Crystal record: CaAgGa3 (I-4m2)

This crystal was built from CaMgGa3 (I-4m2; itself a constructed crystal) by replacing Mg by Ag.

We optimised the atoms and lattice with plane-wave r2SCAN, keeping the symmetry. For comparison we relaxed it with PBEsol.

Computing times, on virtual CPUs of a shared AMD EPYC server
Method | k-points | One run
r2SCAN | 9×9×9 | 57 s on 1 CPU
PBEsol | 9×9×9 | 41 s on 1 CPU
r2SCAN+SOC | 9×9×9 | 2.4 min on 1 CPU
HSE06 | 7×7×7 | 61 s on 4 CPUs
One run is the wall time to compute the 5-atom cell from scratch, at fixed geometry with those k-points, plus any analysis of its bands, orbitals and charges, which differs between methods.

The plasma energy is the unscreened one, from the bands' slopes on the Fermi surface, which was sampled on a fine grid of its own, and not on the k-mesh. It is not the plasmon's energy, which is shifted by transitions between bands. Among metals that have been measured, Drude fits to optical data mostly come within 10% of such values for simple and noble metals. They are up to about 40% lower for transition metals and their compounds, and lower still for strongly correlated ones. The mean over directions is a root mean square. The resistivity is only the part that phonons cause in a perfect, ordered crystal, by the Boltzmann equation with harmonic phonons and no thermal expansion. In tests, half of 74 compounds measured 1.1 to 2 times r2SCAN's value, or 1.2 to 2.1 times PBEsol's, in part from their defects. A quarter measured more, carbides often several times as much, and a few about a third less than was computed. The mean over directions is the inverse of the mean conductivity, and is near a polycrystal's value.

Property | r2SCAN | PBEsol
Formation energy (eV/atom) | −0.405 | −0.396
Volume per atom (Å³) | 19.86 | 19.45
Resistivity from phonons at 300 K (mean over directions), in μΩ cm | 15.8 | 16.3
Drude plasma energy (mean over directions), in eV | 5.69 | 5.69

It has no band gap in r2SCAN. It has none in HSE06 either.

At 0 K, r2SCAN finds no imaginary vibration in a supercell of 135 atoms.

The crystal is tetragonal, I-4m2 (No. 119), with a = 4.257 Å, c = 10.959 Å. Its sites are Ag 2c (0, 1/2, 1/4); Ca 2a (0, 0, 0); Ga 2d (1/2, 0, 1/4), 4e (0, 0, 0.3877).